Relaxed structures from a DFT study of an O vacancy near the interface of Hf0.5Zr0.5O2/SiO2 on Si(001)

They can include metastable forms and reference structures, such as a clean host or a free molecule. Learned potentials proposed many of the starting structures, and made any amorphous part.

A periodic cell (H4Hf17O129Si122Zr16, charge +1, net moment 1 μB), relaxed in HSE06:
288
Lattice="10.8885 0 0 0 10.8885 0 1.0861 -0.355 38.0228" pbc="T T T"
O 2.906 2.696 0.148
O 8.412 8.134 0.217
Si 4.077 3.826 0.306
Si 9.579 9.263 0.304
Si 2.088 7.025 0.364
Si 4.166 9.377 0.434
Si 1.65 1.701 0.457
Si 7.307 6.989 0.548
Si 7.561 1.787 0.601
Si 9.237 3.556 0.648
Si 2.892 0.031 1.643
Si 0.33 8.112 1.566
Si 8.555 0.009 1.727
Si 5.727 2.771 1.678
Si 3.088 5.443 1.73
Si 8.384 5.377 1.835
Si 5.699 8.189 1.758
Si 0.163 2.748 1.883
Si 4.329 1.366 3
Si 9.861 6.78 3.028
Si 1.598 9.51 3.022
Si 1.619 4.149 3.089
Si 4.406 6.789 3.136
Si 7.101 9.566 3.06
Si 9.84 1.282 3.217
Si 6.981 4.098 3.177
Si 5.692 0.017 4.398
Si 2.984 2.728 4.392
Si 2.979 8.173 4.402
Si 8.465 8.156 4.382
Si 8.403 2.697 4.453
Si 0.279 5.475 4.467
Si 0.312 10.817 4.508
Si 5.699 5.457 4.551
Si 1.658 1.361 5.799
Si 7.035 1.356 5.796
Si 4.303 4.072 5.816
Si 9.786 4.081 5.789
Si 1.629 6.837 5.8
Si 7.113 6.829 5.815
Si 4.345 9.533 5.775
Si 9.788 9.488 5.811
Si 8.414 -0.011 7.124
Si 0.264 2.716 7.142
Si 5.687 2.721 7.149
Si 2.963 5.462 7.15
Si 5.716 8.182 7.149
Si 3.004 0.008 7.167
Si 8.444 5.441 7.173
Si 0.258 8.149 7.175
Si 4.361 1.373 8.532
Si 9.764 1.354 8.487
Si 1.608 4.107 8.499
Si 7.046 4.076 8.505
Si 4.344 6.804 8.502
Si 9.792 6.8 8.546
Si 1.619 9.523 8.507
Si 7.076 9.541 8.513
Si 11.102 -0.029 9.836
Si 2.998 2.777 9.843
Si 5.738 0.018 9.874
Si 8.39 2.701 9.858
Si 5.693 5.438 9.868
Si 11.143 5.434 9.89
Si 2.996 8.175 9.863
Si 8.413 8.171 9.884
Si 1.602 1.375 11.079
Si 9.723 4.082 11.199
Si 1.626 6.816 11.222
Si 7.029 6.813 11.225
Si 4.395 9.533 11.203
Si 7.067 1.355 11.292
Si 4.357 4.101 11.277
Si 9.748 9.532 11.272
Si 3.008 0.084 12.406
Si 11.095 2.65 12.433
Si 3.004 5.512 12.607
Si 8.378 5.462 12.575
Si 5.717 8.177 12.632
Si 11.148 8.167 12.582
Si 8.367 -0.045 12.698
Si 5.714 2.724 12.661
Si 1.56 4.04 13.705
Si 1.705 9.604 13.744
Si 4.314 1.312 13.937
Si 9.815 1.325 13.93
Si 9.763 6.816 13.937
Si 7.047 4.125 14.024
Si 4.288 6.92 14.05
Si 7.033 9.478 14.152
Si 2.648 2.516 15.061
Si 10.964 5.177 15.067
Si 0.59 0.184 15.153
Si 8.754 2.973 15.186
Si 3.312 8.775 15.221
Si 5.128 10.396 15.236
Si 5.885 5.768 15.312
Si 8.264 7.849 15.462
O 1.598 1.387 15.6
O 9.873 4.081 15.677
O 7.091 6.765 15.773
H 0.86 5.796 16.158
O 3.05 3.338 16.407
O 8.185 2.212 16.52
H 5.409 -0.069 16.638
O 11.229 10.251 16.556
O 5.143 5.405 16.72
O 2.524 8.663 16.693
O 8.925 8.119 16.955
Si 1.31 9.369 17.526
Si 2.583 3.403 17.947
O 6.473 3.551 17.928
Si 7.866 2.735 18.01
O 10.04 5.944 17.997
O 1.067 4.009 18.09
Si 5.311 4.653 18.124
Si 9.805 7.535 18.192
O 11.246 8.263 18.225
O 9.217 3.508 18.509
O 2.644 1.925 18.574
O 3.822 4.221 18.63
Si 10.498 4.523 18.634
O 1.974 10.274 18.697
O 7.484 1.52 18.982
O 5.92 5.577 19.313
Si 2.041 0.778 19.511
O 9.037 7.773 19.637
O 11.419 1.264 19.89
O 6.632 10.116 19.996
O 10.701 4.765 20.218
Si 7.508 0.579 20.274
O 9.092 0.266 20.512
Si 6.33 5.218 20.832
O 2.899 0.629 20.871
Si 10.372 1.046 21.071
O 7.782 4.599 21.151
Si 9.183 8.019 21.232
Hf 5.964 8.822 21.298
O 5.239 4.186 21.48
O 6.297 6.691 21.532
O 10.329 8.994 21.646
O 7.028 1.257 21.654
O 3.224 5.797 21.727
Zr 9.699 4.502 21.818
O 10.012 2.433 21.911
O 4.12 8.275 21.968
O 7.818 8.575 22.025
O 9.314 6.621 22.103
O 2.796 3.194 22.204
Si 3.85 4.398 22.238
O 1.524 7.73 22.203
O 11.054 0.326 22.361
Si 2.987 7.221 22.43
O 5.429 10.264 22.608
Hf 3.069 1.089 22.77
O 11.242 4.828 23.192
Zr 0.667 9.269 23.159
Zr 7.543 6.651 23.34
O 2.569 10.013 23.315
Hf 6.54 0.891 23.536
O 4.827 1.936 23.584
O 1.554 1.872 23.785
O 3.808 4.61 23.902
O 6.423 5.041 23.883
Hf 10.4 1.596 23.955
O 8.37 2.014 24.034
O 8.814 4.907 23.98
O 3.302 7.226 24.105
O 5.842 7.627 24.108
Hf 1.803 3.873 24.225
Zr 4.416 9.224 24.151
O 11.429 7.872 24.724
O 10.587 -0.205 24.782
Zr 10.381 6.064 24.77
O 8.672 7.473 24.821
O 6.189 10.2 24.936
Hf 4.994 5.955 25.039
O 3.66 0.367 25.145
Zr 7.474 3.65 25.065
O 10.946 3.104 25.309
O 6.521 1.726 25.55
O 1.334 5.519 25.509
Zr 4.481 2.236 25.736
O 2.654 3.057 25.967
O 5.546 4.058 25.999
Hf 2.104 7.357 26.065
O 3.655 8.806 26.075
O 6.644 6.318 26.388
O 3.714 6.071 26.583
O 8.589 9.784 26.569
O 9.732 6.035 26.658
Zr 6.805 -0.205 26.784
Hf 8.258 7.61 26.816
Hf 10.498 10.483 26.821
O 1.411 0.817 26.923
O 1.222 9.156 26.939
O 7.937 3.786 26.978
Zr 2.981 10.513 26.951
O 9.887 1.503 27.129
Hf 0.871 2.755 27.198
O 4.649 0.964 27.402
O 6.494 8.854 27.623
Zr 6.439 4.961 27.933
O 1.846 6.912 28.121
O 9.91 7.941 28.113
O 7.213 1.181 28.226
O 10.33 3.956 28.283
O 2.168 3.813 28.41
Hf 8.817 2.543 28.451
O 4.836 3.729 28.526
Zr 3.306 5.509 28.556
O 7.958 6.209 28.608
Hf 9.887 5.898 28.811
O 5.147 6.453 28.923
O 10.558 10.352 28.928
O 2.708 9.743 28.957
Zr 11.649 8.534 29.051
Zr 5.536 1.936 29.229
O 0.849 1.879 29.436
Hf 5.747 8.364 29.434
O 7.213 3.472 29.476
O 5.353 10.502 29.69
O 3.667 1.538 29.957
O 10.991 6.953 30.218
O 9.186 1.901 30.348
Hf 2.276 2.978 30.264
O 2.853 5.134 30.475
O 7.312 8.231 30.505
Zr 10.797 0.497 30.642
Hf 3.568 10.417 30.557
O 9.405 4.683 30.859
O 4.387 8.513 30.954
O 11.705 9.365 30.977
O 5.742 2.562 31.323
Zr 7.814 3.224 31.472
O 1.884 0.869 31.694
O 0.917 3.718 31.671
Si 10.444 4.511 32.058
Si 7.602 8.406 32.072
O 3.396 3.426 32.172
O 7.011 4.938 32.213
Hf 11.045 7.911 32.233
O 9.74 0.029 32.302
O 2.417 7.21 32.382
O 9.061 7.86 32.376
Zr 2.284 5.188 32.483
O 7.31 9.923 32.517
Si 4.737 2.652 32.606
O 7.722 1.685 32.691
O 11.126 5.833 32.712
O 3.176 9.871 32.77
O 4.194 1.153 32.948
O 6.354 7.533 32.86
Si 8.314 0.23 33.026
Hf 4.041 8.105 32.978
Si 2.691 0.514 33.071
O 9.744 3.599 33.218
Si 6.521 5.916 33.363
O 5.373 3.343 33.938
O 11.246 8.79 33.992
O 1.92 0.742 34.428
O 2.695 5.243 34.398
O 8.272 0.107 34.65
O 7.531 5.906 34.596
O 3.733 7.561 34.84
Si 10.04 3.422 34.867
O 11.557 2.845 35.168
O 3.497 2.499 35.433
O 8.808 2.541 35.378
O 9.507 7.466 35.416
Si 5.111 2.799 35.478
O 9.844 4.9 35.465
Si 2.691 6.458 35.477
Si 10.965 8.194 35.463
O 6.222 1.597 35.586
Si 1.982 1.904 35.575
Si 7.829 1.273 35.679
Si 8.74 6.079 35.663
O 1.216 7.074 35.677
O 5.454 3.802 36.711
O 11.012 9.22 36.735
O 1.909 1.22 37.031
O 3.018 5.884 36.951
O 8.016 6.004 37.099
O 8.173 0.811 37.169
H 5.895 9.601 37.246
H 10.809 3.601 37.335
O 4.17 7.893 37.963

A periodic cell (H4Hf17O129Si122Zr16), relaxed in HSE06:
288
Lattice="10.8885 0 0 0 10.8885 0 1.0861 -0.355 38.0228" pbc="T T T"
O 2.879 2.721 0.168
O 8.374 8.152 0.223
Si 4.055 3.847 0.3
Si 9.541 9.28 0.284
Si 1.61 1.736 0.432
Si 2.045 7.04 0.38
Si 4.131 9.393 0.43
Si 7.263 7.003 0.509
Si 7.536 1.813 0.575
Si 9.205 3.587 0.63
Si 2.851 0.056 1.625
Si 0.29 8.138 1.566
Si 8.524 0.031 1.709
Si 5.702 2.786 1.668
Si 3.061 5.459 1.731
Si 5.671 8.206 1.747
Si 8.341 5.401 1.816
Si 0.128 2.773 1.871
Si 4.298 1.381 2.985
Si 9.822 6.798 3.016
Si 1.565 9.533 3.014
Si 7.073 9.585 3.047
Si 1.591 4.164 3.084
Si 4.379 6.809 3.13
Si 9.809 1.302 3.203
Si 6.953 4.115 3.167
Si 5.662 0.032 4.386
Si 2.957 2.742 4.385
Si 8.376 2.715 4.445
Si 2.95 8.193 4.393
Si 8.435 8.175 4.374
Si 0.246 5.493 4.456
Si 5.672 5.474 4.544
Si 0.282 10.84 4.499
Si 1.633 1.376 5.793
Si 7.008 1.371 5.786
Si 4.277 4.087 5.809
Si 9.761 4.095 5.783
Si 7.087 6.844 5.809
Si 1.601 6.852 5.79
Si 4.319 9.548 5.768
Si 9.762 9.504 5.804
Si 8.387 0.004 7.118
Si 0.24 2.731 7.137
Si 5.662 2.735 7.143
Si 2.937 5.476 7.142
Si 5.691 8.196 7.143
Si 2.98 0.022 7.162
Si 8.42 5.455 7.168
Si 0.234 8.164 7.168
Si 4.338 1.385 8.528
Si 9.741 1.366 8.481
Si 1.586 4.12 8.496
Si 7.024 4.088 8.501
Si 4.321 6.815 8.497
Si 9.771 6.813 8.542
Si 1.597 9.534 8.502
Si 7.053 9.553 8.509
Si 11.081 -0.017 9.831
Si 2.977 2.789 9.841
Si 5.717 0.03 9.872
Si 8.371 2.712 9.856
Si 5.672 5.45 9.864
Si 11.122 5.446 9.889
Si 2.975 8.185 9.86
Si 8.392 8.182 9.881
Si 1.583 1.385 11.077
Si 9.706 4.089 11.2
Si 1.608 6.825 11.22
Si 7.01 6.821 11.224
Si 4.377 9.541 11.203
Si 7.049 1.364 11.291
Si 4.339 4.111 11.276
Si 9.73 9.542 11.269
Si 2.988 0.091 12.405
Si 11.08 2.658 12.437
Si 2.988 5.522 12.608
Si 8.358 5.466 12.577
Si 5.701 8.184 12.634
Si 11.131 8.176 12.58
Si 8.35 -0.036 12.697
Si 5.697 2.734 12.66
Si 1.55 4.046 13.71
Si 1.689 9.611 13.747
Si 4.298 1.318 13.934
Si 9.801 1.328 13.932
Si 9.749 6.821 13.933
Si 7.03 4.128 14.031
Si 4.275 6.926 14.054
Si 7.023 9.482 14.154
Si 2.64 2.523 15.069
Si 10.951 5.183 15.067
Si 0.577 0.188 15.162
Si 8.739 2.971 15.194
Si 3.299 8.782 15.223
Si 5.116 10.403 15.233
Si 5.87 5.773 15.322
Si 8.26 7.852 15.467
O 1.583 1.396 15.594
O 9.856 4.087 15.665
O 7.079 6.773 15.765
H 0.846 5.804 16.156
O 3.052 3.33 16.416
O 8.186 2.206 16.528
H 5.394 -0.057 16.634
O 11.227 10.26 16.566
O 5.136 5.418 16.732
O 2.516 8.672 16.692
O 8.929 8.108 16.953
Si 1.309 9.379 17.541
O 6.484 3.564 17.908
Si 7.869 2.737 18.023
Si 2.591 3.395 17.964
O 10.054 5.94 17.999
O 1.075 4.004 18.09
Si 5.321 4.659 18.137
Si 9.806 7.529 18.2
O 11.244 8.267 18.224
O 9.229 3.506 18.501
O 2.66 1.919 18.591
O 3.832 4.219 18.634
Si 10.508 4.52 18.652
O 1.985 10.277 18.704
O 7.469 1.534 18.998
O 5.937 5.577 19.32
Si 2.067 0.773 19.545
O 9.032 7.766 19.634
O 11.447 1.26 19.917
O 6.649 10.112 19.998
O 10.718 4.759 20.227
Si 7.525 0.575 20.284
O 9.116 0.268 20.473
Si 6.369 5.22 20.84
O 2.931 0.614 20.893
Si 10.382 1.037 21.084
O 7.817 4.581 21.124
Si 9.206 8.013 21.232
Hf 5.998 8.826 21.324
O 5.279 4.187 21.485
O 6.354 6.696 21.531
O 10.381 8.967 21.602
O 7.07 1.235 21.676
O 3.258 5.782 21.719
Zr 9.722 4.49 21.844
O 10.028 2.426 21.914
O 4.153 8.261 21.942
O 7.861 8.594 22.04
O 9.329 6.614 22.097
O 2.848 3.174 22.214
Si 3.889 4.39 22.248
O 1.561 7.715 22.187
O 11.025 0.296 22.375
Si 3.023 7.208 22.421
O 5.435 10.276 22.619
Hf 3.129 1.069 22.809
O 11.277 4.809 23.192
Zr 0.691 9.243 23.153
O 2.583 9.989 23.311
Zr 7.584 6.661 23.369
Hf 6.578 0.881 23.571
O 4.883 1.953 23.602
O 1.578 1.844 23.765
O 3.839 4.613 23.904
O 6.467 5.044 23.883
Hf 10.425 1.571 23.977
O 8.4 2.007 24.042
O 8.85 4.895 23.977
O 3.342 7.219 24.09
O 5.877 7.63 24.104
Hf 1.837 3.849 24.228
Zr 4.442 9.217 24.161
O 11.461 7.842 24.705
O 10.605 -0.23 24.793
Zr 10.413 6.04 24.796
O 8.706 7.456 24.85
O 6.228 10.187 24.948
Hf 5.035 5.946 25.046
O 3.703 0.356 25.103
Zr 7.502 3.64 25.083
O 10.982 3.085 25.308
O 1.376 5.496 25.504
O 6.564 1.714 25.57
Zr 4.529 2.228 25.764
O 2.691 3.026 25.955
O 5.577 4.046 25.984
Hf 2.147 7.334 26.053
O 3.688 8.792 26.061
O 6.679 6.3 26.403
O 3.753 6.05 26.57
O 8.611 9.753 26.598
O 9.778 6.016 26.674
Zr 6.82 -0.24 26.823
Hf 10.514 10.465 26.838
O 1.437 0.794 26.911
Hf 8.292 7.586 26.866
O 1.246 9.135 26.914
Zr 3.008 10.495 26.939
O 7.962 3.772 26.989
O 9.906 1.485 27.131
Hf 0.902 2.732 27.215
O 4.683 0.919 27.394
O 6.5 8.844 27.67
Zr 6.477 4.952 27.97
O 1.908 6.898 28.085
O 9.95 7.918 28.137
O 7.244 1.155 28.247
O 10.366 3.939 28.268
O 2.209 3.788 28.395
Hf 8.847 2.534 28.468
O 4.881 3.696 28.514
Zr 3.347 5.485 28.561
O 8.014 6.178 28.616
Hf 9.952 5.879 28.849
O 5.171 6.438 28.935
O 2.808 9.694 28.891
O 10.597 10.328 28.936
Zr 0.841 8.52 29.022
Zr 5.561 1.889 29.27
O 0.873 1.866 29.401
O 7.253 3.448 29.5
Hf 5.714 8.38 29.502
O 5.358 10.53 29.749
O 3.675 1.527 29.957
O 11.158 6.933 30.178
Hf 2.291 2.962 30.267
O 9.247 1.899 30.355
O 2.867 5.103 30.46
O 7.285 8.168 30.512
Zr 10.824 0.493 30.645
Hf 3.52 10.392 30.581
O 9.478 4.704 30.794
O 1.034 9.408 30.919
O 4.37 8.559 31.022
O 5.754 2.578 31.331
Zr 7.842 3.188 31.51
O 1.876 0.956 31.691
O 0.948 3.71 31.681
Si 10.479 4.531 32.022
O 9.354 7.961 32.047
Si 7.778 8.168 32.065
O 3.411 3.418 32.178
O 7.152 4.89 32.248
Hf 11.263 7.936 32.195
O 9.764 -0.014 32.287
O 2.392 7.181 32.334
Zr 2.333 5.164 32.497
O 7.686 1.534 32.61
Si 4.759 2.661 32.616
O 7.408 9.668 32.63
O 11.163 5.829 32.702
O 3.111 9.925 32.763
Si 8.314 0.1 33.008
O 4.202 1.175 32.98
Si 6.824 6.256 33.05
O 5.224 6.571 33.039
Si 2.684 0.563 33.066
Hf 3.936 8.063 33.085
O 9.731 3.598 33.155
O 5.379 3.367 33.938
O 11.3 8.74 34.018
O 1.889 0.831 34.409
O 2.605 5.296 34.436
O 8.268 0.099 34.647
O 7.394 6.036 34.561
Si 9.993 3.472 34.815
O 3.393 7.731 34.959
O 11.52 2.93 35.164
O 8.787 2.555 35.326
O 3.479 2.563 35.447
O 9.723 4.95 35.381
O 9.384 7.548 35.374
Si 5.106 2.835 35.464
Si 2.516 6.49 35.532
Si 10.883 8.179 35.462
Si 7.816 1.286 35.638
O 6.207 1.619 35.584
Si 1.953 1.985 35.552
Si 8.623 6.143 35.588
O 11.88 6.957 35.806
O 5.445 3.818 36.721
O 10.957 9.237 36.721
O 1.869 1.293 37.013
O 2.932 5.9 36.986
O 8.164 0.848 37.144
O 7.965 6.038 37.066
H 5.857 9.61 37.239
H 10.769 3.65 37.32
O 4.141 7.896 37.989
